Relaxed structures from a DFT study of the reaction Si-H* + MoCl5 → Si-MoCl4* + HCl (ligand exchange on a hydrogen-ended surface) on Si(100)-(2×1), with one H on each dimer atom

They can include metastable forms and reference structures, such as a clean host or a free molecule. Learned potentials proposed many of the starting structures, and made any amorphous part.

A slab (Cl5H24MoSi56, net moment 1 μB), relaxed in r2SCAN+rVV10 with the first 32 atoms held:
86
Lattice="10.8715 0 0 0 10.8715 0 0 0 27.5" pbc="T T F"
H 0.806 0.806 6.005
H 6.239 0.804 6
H 1.912 1.912 6.005
H 7.35 1.914 6
H 3.524 3.524 6.005
H 8.957 3.522 6
H 4.63 4.63 6.005
H 10.068 4.632 6
H 0.804 6.239 6
H 6.242 6.242 6.005
H 7.348 7.348 6.005
H 1.914 7.35 6
H 3.522 8.957 6
H 8.959 8.959 6.005
H 4.632 10.068 6
H 10.066 10.066 6.005
Si 0 0 6.928
Si 5.436 0 6.928
Si 2.718 2.718 6.928
Si 8.154 2.718 6.928
Si 0 5.436 6.928
Si 5.436 5.436 6.928
Si 2.718 8.154 6.928
Si 8.154 8.154 6.928
Si 4.077 1.359 8.287
Si 9.513 1.359 8.287
Si 1.359 4.077 8.287
Si 6.795 4.077 8.287
Si 4.077 6.795 8.287
Si 9.513 6.795 8.287
Si 1.359 9.513 8.287
Si 6.795 9.513 8.287
Si 8.131 0.023 9.647
Si 5.461 2.693 9.644
Si 10.847 2.741 9.644
Si 8.176 5.414 9.641
Si 2.696 5.457 9.645
Si 0.022 8.131 9.646
Si 5.413 8.178 9.644
Si 2.74 10.849 9.64
Si 1.363 1.362 10.915
Si 4.08 4.073 10.918
Si 6.792 6.791 10.915
Si 9.512 9.513 10.925
Si 6.796 1.358 11.089
Si 9.507 4.077 11.08
Si 1.359 6.795 11.084
Si 4.077 9.519 11.08
Si 0.01 0 12.235
Si 2.725 2.713 12.234
Si 5.441 5.428 12.234
Si 8.154 8.144 12.236
Si 5.426 0.01 12.491
Si 8.144 2.728 12.49
Si 10.869 5.429 12.478
Si 2.725 8.157 12.478
Si 9.61 1.319 13.721
Si 4 1.442 13.746
Si 1.434 3.997 13.711
Si 6.711 4.153 13.746
Si 4.157 6.72 13.71
Si 9.433 6.853 13.727
Si 6.834 9.416 13.723
Si 1.301 9.593 13.726
Si 8.71 10.316 14.79
Si 3.208 4.945 14.927
Si 10.401 8.625 14.938
Si 2.216 0.506 14.966
Si 0.527 2.22 14.965
Si 4.907 3.246 14.962
Si 7.647 5.937 14.966
Si 5.933 7.626 14.966
H 8.312 10.721 16.204
H 0.162 2.635 16.345
H 2.821 5.333 16.315
H 5.517 7.99 16.346
H 2.589 0.12 16.357
H 5.239 2.914 16.371
H 8.033 5.563 16.357
H 10.731 8.297 16.352
Cl 5.789 0.074 17.106
Cl 8.072 2.351 17.103
Cl 10.194 0.203 18.135
Mo 7.887 0.259 18.066
Cl 7.967 8.826 18.1
Cl 7.342 0.781 20.148

A slab (Cl5H24MoSi56, net moment 1 μB), relaxed in r2SCAN+rVV10 with the first 32 atoms held:
86
Lattice="10.8715 0 0 0 10.8715 0 0 0 27.5" pbc="T T F"
H 0.806 0.806 6.005
H 6.239 0.804 6
H 1.912 1.912 6.005
H 7.35 1.914 6
H 3.524 3.524 6.005
H 8.957 3.522 6
H 4.63 4.63 6.005
H 10.068 4.632 6
H 0.804 6.239 6
H 6.242 6.242 6.005
H 7.348 7.348 6.005
H 1.914 7.35 6
H 3.522 8.957 6
H 8.959 8.959 6.005
H 4.632 10.068 6
H 10.066 10.066 6.005
Si 0 0 6.928
Si 5.436 0 6.928
Si 2.718 2.718 6.928
Si 8.154 2.718 6.928
Si 0 5.436 6.928
Si 5.436 5.436 6.928
Si 2.718 8.154 6.928
Si 8.154 8.154 6.928
Si 4.077 1.359 8.287
Si 9.513 1.359 8.287
Si 1.359 4.077 8.287
Si 6.795 4.077 8.287
Si 4.077 6.795 8.287
Si 9.513 6.795 8.287
Si 1.359 9.513 8.287
Si 6.795 9.513 8.287
Si 8.129 0.023 9.647
Si 5.459 2.693 9.646
Si 10.849 2.741 9.647
Si 8.177 5.414 9.646
Si 2.694 5.458 9.647
Si 0.022 8.13 9.646
Si 5.413 8.178 9.647
Si 2.743 10.849 9.646
Si 1.363 1.36 10.918
Si 4.076 4.072 10.918
Si 6.796 6.797 10.92
Si 9.511 9.511 10.92
Si 6.792 1.357 11.087
Si 9.512 4.079 11.085
Si 1.357 6.795 11.085
Si 4.079 9.515 11.087
Si 0.003 0 12.229
Si 2.72 2.715 12.244
Si 5.436 5.433 12.229
Si 8.151 8.156 12.243
Si 5.435 0.001 12.504
Si 8.152 2.719 12.49
Si 10.869 5.438 12.496
Si 2.717 8.155 12.49
Si 9.591 1.28 13.715
Si 3.999 1.437 13.746
Si 1.435 4 13.731
Si 6.716 4.156 13.726
Si 4.156 6.716 13.716
Si 9.433 6.874 13.735
Si 6.871 9.436 13.742
Si 1.28 9.591 13.726
Si 2.2 0.507 14.96
Si 0.499 2.211 14.952
Si 4.928 3.236 14.96
Si 3.224 4.936 14.952
Si 7.642 5.942 14.958
Si 5.936 7.64 14.953
Si 10.365 8.666 14.958
Si 8.668 10.371 14.952
H 0.11 2.59 16.341
H 2.845 5.326 16.34
H 8.021 5.55 16.345
H 5.516 7.995 16.334
H 10.758 8.287 16.345
H 8.313 10.792 16.332
H 2.559 0.121 16.354
H 5.315 2.878 16.354
Cl 5.388 0.051 17.516
Cl 8.017 8.293 18.302
Cl 8.174 0.559 19.041
Cl 4.882 8.144 19.056
Mo 6.531 9.785 19.091
Cl 6.202 10.124 21.267

A slab (Cl5H24MoSi56, net moment 1 μB), relaxed in r2SCAN+rVV10 with the first 32 atoms held:
86
Lattice="10.8715 0 0 0 10.8715 0 0 0 27.5" pbc="T T F"
H 0.806 0.806 6.005
H 6.239 0.804 6
H 1.912 1.912 6.005
H 7.35 1.914 6
H 3.524 3.524 6.005
H 8.957 3.522 6
H 4.63 4.63 6.005
H 10.068 4.632 6
H 0.804 6.239 6
H 6.242 6.242 6.005
H 7.348 7.348 6.005
H 1.914 7.35 6
H 3.522 8.957 6
H 8.959 8.959 6.005
H 4.632 10.068 6
H 10.066 10.066 6.005
Si 0 0 6.928
Si 5.436 0 6.928
Si 2.718 2.718 6.928
Si 8.154 2.718 6.928
Si 0 5.436 6.928
Si 5.436 5.436 6.928
Si 2.718 8.154 6.928
Si 8.154 8.154 6.928
Si 4.077 1.359 8.287
Si 9.513 1.359 8.287
Si 1.359 4.077 8.287
Si 6.795 4.077 8.287
Si 4.077 6.795 8.287
Si 9.513 6.795 8.287
Si 1.359 9.513 8.287
Si 6.795 9.513 8.287
Si 8.131 0.022 9.647
Si 5.46 2.694 9.647
Si 10.848 2.741 9.646
Si 8.177 5.412 9.646
Si 2.694 5.46 9.647
Si 0.022 8.131 9.647
Si 5.412 8.177 9.646
Si 2.742 10.848 9.646
Si 1.36 1.359 10.917
Si 4.077 4.077 10.916
Si 6.794 6.794 10.917
Si 9.513 9.512 10.922
Si 6.796 1.358 11.087
Si 9.513 4.077 11.086
Si 1.358 6.795 11.087
Si 4.077 9.513 11.086
Si 0.003 0.002 12.237
Si 2.718 2.719 12.234
Si 5.436 5.435 12.234
Si 8.15 8.152 12.237
Si 8.156 2.717 12.495
Si 10.87 5.436 12.495
Si 2.717 8.155 12.495
Si 5.437 10.87 12.495
Si 9.593 1.279 13.73
Si 3.998 1.437 13.726
Si 1.437 3.998 13.728
Si 6.717 4.156 13.727
Si 4.156 6.716 13.726
Si 9.432 6.874 13.73
Si 6.874 9.433 13.733
Si 1.28 9.592 13.732
Si 2.213 0.508 14.958
Si 0.508 2.212 14.96
Si 4.928 3.225 14.953
Si 3.225 4.929 14.953
Si 7.645 5.941 14.959
Si 5.94 7.645 14.958
Si 10.365 8.658 14.958
Si 8.661 10.366 14.958
H 2.617 0.129 16.342
H 0.127 2.61 16.344
H 5.311 2.841 16.343
H 2.843 5.312 16.343
H 8.026 5.542 16.344
H 5.536 8.024 16.342
H 10.773 8.243 16.328
H 8.254 10.78 16.329
Cl 8.11 8.183 18.158
Cl 0.049 10.835 18.179
Cl 7.912 0.322 19.219
Cl 0.224 7.816 19.24
Mo 9.506 9.508 19.33
Cl 9.491 9.508 21.55

A slab (Cl5H24MoSi56, net moment 1 μB), relaxed in r2SCAN+rVV10 with the first 32 atoms held:
86
Lattice="10.8715 0 0 0 10.8715 0 0 0 27.5" pbc="T T F"
H 0.806 0.806 6.006
H 6.239 0.804 6
H 1.912 1.912 6.006
H 7.35 1.914 6
H 3.524 3.524 6.006
H 8.957 3.522 6
H 4.63 4.63 6.006
H 10.068 4.632 6
H 0.804 6.239 6
H 6.242 6.242 6.006
H 7.348 7.348 6.006
H 1.914 7.35 6
H 3.522 8.957 6
H 8.959 8.959 6.006
H 4.632 10.068 6
H 10.066 10.066 6.006
Si 0 0 6.928
Si 5.436 0 6.928
Si 2.718 2.718 6.928
Si 8.154 2.718 6.928
Si 0 5.436 6.928
Si 5.436 5.436 6.928
Si 2.718 8.154 6.928
Si 8.154 8.154 6.928
Si 4.077 1.359 8.287
Si 9.513 1.359 8.287
Si 1.359 4.077 8.287
Si 6.795 4.077 8.287
Si 4.077 6.795 8.287
Si 9.513 6.795 8.287
Si 1.359 9.513 8.287
Si 6.795 9.513 8.287
Si 8.131 0.023 9.647
Si 5.461 2.693 9.644
Si 10.847 2.741 9.644
Si 8.176 5.414 9.641
Si 2.697 5.458 9.645
Si 0.023 8.131 9.646
Si 5.413 8.179 9.644
Si 2.74 10.849 9.641
Si 1.363 1.362 10.916
Si 4.08 4.074 10.918
Si 6.792 6.791 10.916
Si 9.512 9.513 10.925
Si 6.796 1.358 11.089
Si 9.506 4.076 11.081
Si 1.359 6.795 11.084
Si 4.078 9.519 11.081
Si 0.01 0 12.236
Si 2.725 2.713 12.235
Si 5.442 5.428 12.235
Si 8.154 8.144 12.236
Si 5.426 0.01 12.491
Si 8.144 2.728 12.491
Si 10.868 5.429 12.478
Si 2.725 8.157 12.478
Si 9.61 1.319 13.723
Si 4.001 1.443 13.748
Si 1.433 3.998 13.711
Si 6.712 4.154 13.747
Si 4.157 6.721 13.711
Si 9.433 6.852 13.727
Si 6.835 9.416 13.724
Si 1.301 9.592 13.727
Si 8.712 10.314 14.791
Si 3.208 4.947 14.927
Si 10.402 8.624 14.937
Si 2.216 0.506 14.966
Si 0.527 2.22 14.966
Si 4.905 3.249 14.962
Si 7.648 5.938 14.966
Si 5.934 7.627 14.966
H 8.32 10.706 16.21
H 0.163 2.633 16.347
H 2.821 5.334 16.316
H 5.52 7.99 16.347
H 2.588 0.121 16.358
H 5.235 2.92 16.373
H 8.033 5.565 16.357
H 10.728 8.298 16.353
Cl 5.79 0.084 17.064
Cl 8.067 2.366 17.082
Cl 10.171 0.216 18.148
Mo 7.867 0.279 18.06
Cl 7.938 8.847 18.148
Cl 7.29 0.839 20.123

A slab (Cl4H23MoSi56, net moment 1 μB), relaxed in r2SCAN+rVV10 with the first 32 atoms held:
84
Lattice="10.8715 0 0 0 10.8715 0 0 0 27.5" pbc="T T F"
H 0.806 0.806 6.005
H 6.239 0.804 6
H 1.912 1.912 6.005
H 7.35 1.914 6
H 3.524 3.524 6.005
H 8.957 3.522 6
H 4.63 4.63 6.005
H 10.068 4.632 6
H 0.804 6.239 6
H 6.242 6.242 6.005
H 7.348 7.348 6.005
H 1.914 7.35 6
H 3.522 8.957 6
H 8.959 8.959 6.005
H 4.632 10.068 6
H 10.066 10.066 6.005
Si 0 0 6.928
Si 5.436 0 6.928
Si 2.718 2.718 6.928
Si 8.154 2.718 6.928
Si 0 5.436 6.928
Si 5.436 5.436 6.928
Si 2.718 8.154 6.928
Si 8.154 8.154 6.928
Si 4.077 1.359 8.287
Si 9.513 1.359 8.287
Si 1.359 4.077 8.287
Si 6.795 4.077 8.287
Si 4.077 6.795 8.287
Si 9.513 6.795 8.287
Si 1.359 9.513 8.287
Si 6.795 9.513 8.287
Si 8.131 0.025 9.646
Si 5.462 2.694 9.643
Si 10.848 2.738 9.645
Si 8.176 5.407 9.641
Si 2.696 5.459 9.644
Si 0.024 8.134 9.642
Si 5.411 8.179 9.643
Si 2.738 10.849 9.644
Si 1.358 1.361 10.924
Si 4.081 4.076 10.914
Si 6.792 6.789 10.908
Si 9.514 9.514 10.919
Si 6.794 1.358 11.089
Si 9.509 4.068 11.086
Si 1.361 6.801 11.081
Si 4.079 9.522 11.083
Si 2.73 2.713 12.23
Si 5.439 5.434 12.231
Si 8.152 8.147 12.219
Si 0.003 10.863 12.248
Si 5.43 0.012 12.494
Si 8.143 2.715 12.504
Si 10.87 5.434 12.468
Si 2.724 8.164 12.482
Si 9.607 1.3 13.747
Si 4.004 1.449 13.749
Si 1.436 4.005 13.694
Si 6.712 4.159 13.74
Si 4.157 6.727 13.714
Si 9.435 6.862 13.707
Si 6.857 9.421 13.703
Si 1.303 9.601 13.742
Si 3.203 4.953 14.925
Si 7.653 5.947 14.947
Si 5.946 7.641 14.947
Si 10.401 8.62 14.936
Si 8.671 10.301 14.915
Si 2.218 0.525 14.974
Si 0.526 2.238 14.958
Si 4.907 3.262 14.958
H 0.152 2.704 16.321
H 2.809 5.336 16.313
H 8.042 5.583 16.341
H 5.566 8.009 16.34
H 10.741 8.219 16.328
H 2.599 0.145 16.362
H 5.256 2.961 16.373
Cl 5.896 0.208 16.555
Mo 8.133 0.255 17.196
Cl 8.117 2.501 17.319
Cl 10.407 0.155 17.625
Cl 7.76 9.397 18.581

A slab (Cl4H23MoSi56, net moment 1 μB), relaxed in r2SCAN+rVV10 with the first 32 atoms held:
84
Lattice="10.8715 0 0 0 10.8715 0 0 0 27.5" pbc="T T F"
H 0.806 0.806 6.006
H 6.239 0.804 6
H 1.912 1.912 6.006
H 7.35 1.914 6
H 3.524 3.524 6.006
H 8.957 3.522 6
H 4.63 4.63 6.006
H 10.068 4.632 6
H 0.804 6.239 6
H 6.242 6.242 6.006
H 7.348 7.348 6.006
H 1.914 7.35 6
H 3.522 8.957 6
H 8.959 8.959 6.006
H 4.632 10.068 6
H 10.066 10.066 6.006
Si 0 0 6.928
Si 5.436 0 6.928
Si 2.718 2.718 6.928
Si 8.154 2.718 6.928
Si 0 5.436 6.928
Si 5.436 5.436 6.928
Si 2.718 8.154 6.928
Si 8.154 8.154 6.928
Si 4.077 1.359 8.287
Si 9.513 1.359 8.287
Si 1.359 4.077 8.287
Si 6.795 4.077 8.287
Si 4.077 6.795 8.287
Si 9.513 6.795 8.287
Si 1.359 9.513 8.287
Si 6.795 9.513 8.287
Si 8.131 0.025 9.646
Si 5.463 2.694 9.643
Si 10.848 2.738 9.645
Si 8.177 5.408 9.642
Si 2.696 5.46 9.644
Si 0.024 8.134 9.643
Si 5.412 8.179 9.643
Si 2.738 10.849 9.645
Si 1.357 1.361 10.925
Si 4.081 4.076 10.914
Si 6.792 6.789 10.908
Si 9.514 9.514 10.92
Si 6.795 1.358 11.089
Si 9.508 4.068 11.086
Si 1.361 6.802 11.082
Si 4.08 9.522 11.083
Si 2.73 2.714 12.23
Si 5.439 5.435 12.232
Si 8.152 8.147 12.219
Si 0.002 10.863 12.251
Si 5.431 0.012 12.493
Si 8.143 2.715 12.505
Si 10.87 5.434 12.467
Si 2.724 8.164 12.482
Si 4.005 1.449 13.747
Si 1.437 4.005 13.694
Si 6.712 4.159 13.741
Si 4.158 6.728 13.715
Si 9.435 6.862 13.706
Si 6.859 9.422 13.703
Si 1.302 9.6 13.743
Si 9.605 1.3 13.751
Si 3.202 4.954 14.925
Si 7.653 5.948 14.946
Si 5.947 7.642 14.947
Si 10.4 8.619 14.937
Si 8.671 10.299 14.919
Si 2.219 0.524 14.972
Si 0.529 2.238 14.957
Si 4.906 3.262 14.957
H 0.159 2.703 16.322
H 2.809 5.336 16.313
H 8.043 5.586 16.341
H 5.569 8.01 16.34
H 10.741 8.215 16.329
H 2.601 0.147 16.361
H 5.253 2.96 16.373
Cl 5.903 0.206 16.535
Mo 8.132 0.3 17.191
Cl 8.122 2.541 17.291
Cl 10.401 0.142 17.616
Cl 7.731 9.507 18.652

A slab (Cl4H23MoSi56, net moment 1 μB), relaxed in r2SCAN+rVV10 with the first 32 atoms held:
84
Lattice="10.8715 0 0 0 10.8715 0 0 0 27.5" pbc="T T F"
H 0.806 0.806 6.005
H 6.239 0.804 6
H 1.912 1.912 6.005
H 7.35 1.914 6
H 3.524 3.524 6.005
H 8.957 3.522 6
H 4.63 4.63 6.005
H 10.068 4.632 6
H 0.804 6.239 6
H 6.242 6.242 6.005
H 7.348 7.348 6.005
H 1.914 7.35 6
H 3.522 8.957 6
H 8.959 8.959 6.005
H 4.632 10.068 6
H 10.066 10.066 6.005
Si 0 0 6.928
Si 5.436 0 6.928
Si 2.718 2.718 6.928
Si 8.154 2.718 6.928
Si 0 5.436 6.928
Si 5.436 5.436 6.928
Si 2.718 8.154 6.928
Si 8.154 8.154 6.928
Si 4.077 1.359 8.287
Si 9.513 1.359 8.287
Si 1.359 4.077 8.287
Si 6.795 4.077 8.287
Si 4.077 6.795 8.287
Si 9.513 6.795 8.287
Si 1.359 9.513 8.287
Si 6.795 9.513 8.287
Si 8.131 0.025 9.646
Si 5.463 2.694 9.643
Si 10.847 2.738 9.645
Si 8.176 5.407 9.641
Si 2.696 5.46 9.644
Si 0.024 8.134 9.642
Si 5.411 8.179 9.643
Si 2.737 10.849 9.644
Si 1.356 1.36 10.925
Si 4.081 4.076 10.914
Si 6.791 6.789 10.908
Si 9.514 9.515 10.92
Si 6.795 1.358 11.089
Si 9.508 4.067 11.086
Si 1.361 6.802 11.081
Si 4.079 9.522 11.083
Si 2.73 2.713 12.228
Si 5.439 5.435 12.232
Si 8.152 8.146 12.218
Si 0.001 10.863 12.252
Si 5.431 0.012 12.492
Si 8.143 2.714 12.506
Si 10.87 5.434 12.466
Si 2.724 8.164 12.481
Si 4.005 1.449 13.746
Si 1.437 4.005 13.693
Si 6.712 4.159 13.741
Si 4.157 6.728 13.714
Si 9.435 6.861 13.705
Si 6.86 9.422 13.702
Si 1.302 9.6 13.743
Si 9.604 1.299 13.754
Si 3.202 4.955 14.924
Si 7.653 5.949 14.945
Si 5.946 7.642 14.946
Si 10.4 8.617 14.936
Si 8.67 10.296 14.921
Si 2.22 0.524 14.971
Si 0.53 2.239 14.956
Si 4.904 3.262 14.956
H 0.165 2.705 16.322
H 2.808 5.335 16.312
H 8.042 5.589 16.34
H 5.57 8.011 16.34
H 10.741 8.212 16.328
H 2.602 0.148 16.361
H 5.25 2.96 16.372
Cl 5.909 0.207 16.528
Mo 8.135 0.328 17.186
Cl 8.131 2.567 17.263
Cl 10.4 0.134 17.612
Cl 7.717 9.583 18.698
